Relaxed crystal structures

Sr2GaSbO6 (I4/m), relaxed in r2SCAN+U:
{"group": "I4/m", "cell": {"a": 5.535, "c": 7.961}, "sites": [["Sr", "4d", 0, 0.5, 0.25], ["Ga", "2a", 0, 0, 0], ["Sb", "2b", 0, 0, 0.5], ["O", "4e", 0, 0, 0.2513], ["O", "8h", 0.2151, 0.2847, 0]]}

Sr2GaTaO6 (I4/m), relaxed in r2SCAN+U:
{"group": "I4/m", "cell": {"a": 5.561, "c": 7.927}, "sites": [["Sr", "4d", 0, 0.5, 0.25], ["Ga", "2a", 0, 0, 0], ["Ta", "2b", 0, 0, 0.5], ["O", "4e", 0, 0, 0.2503], ["O", "8h", 0.2222, 0.2778, 0]]}

Sr2GaNbO6 (I4/m), relaxed in r2SCAN+U:
{"group": "I4/m", "cell": {"a": 5.562, "c": 7.929}, "sites": [["Sr", "4d", 0, 0.5, 0.25], ["Ga", "2a", 0, 0, 0], ["Nb", "2b", 0, 0, 0.5], ["O", "4e", 0, 0, 0.2501], ["O", "8h", 0.2217, 0.278, 0]]}
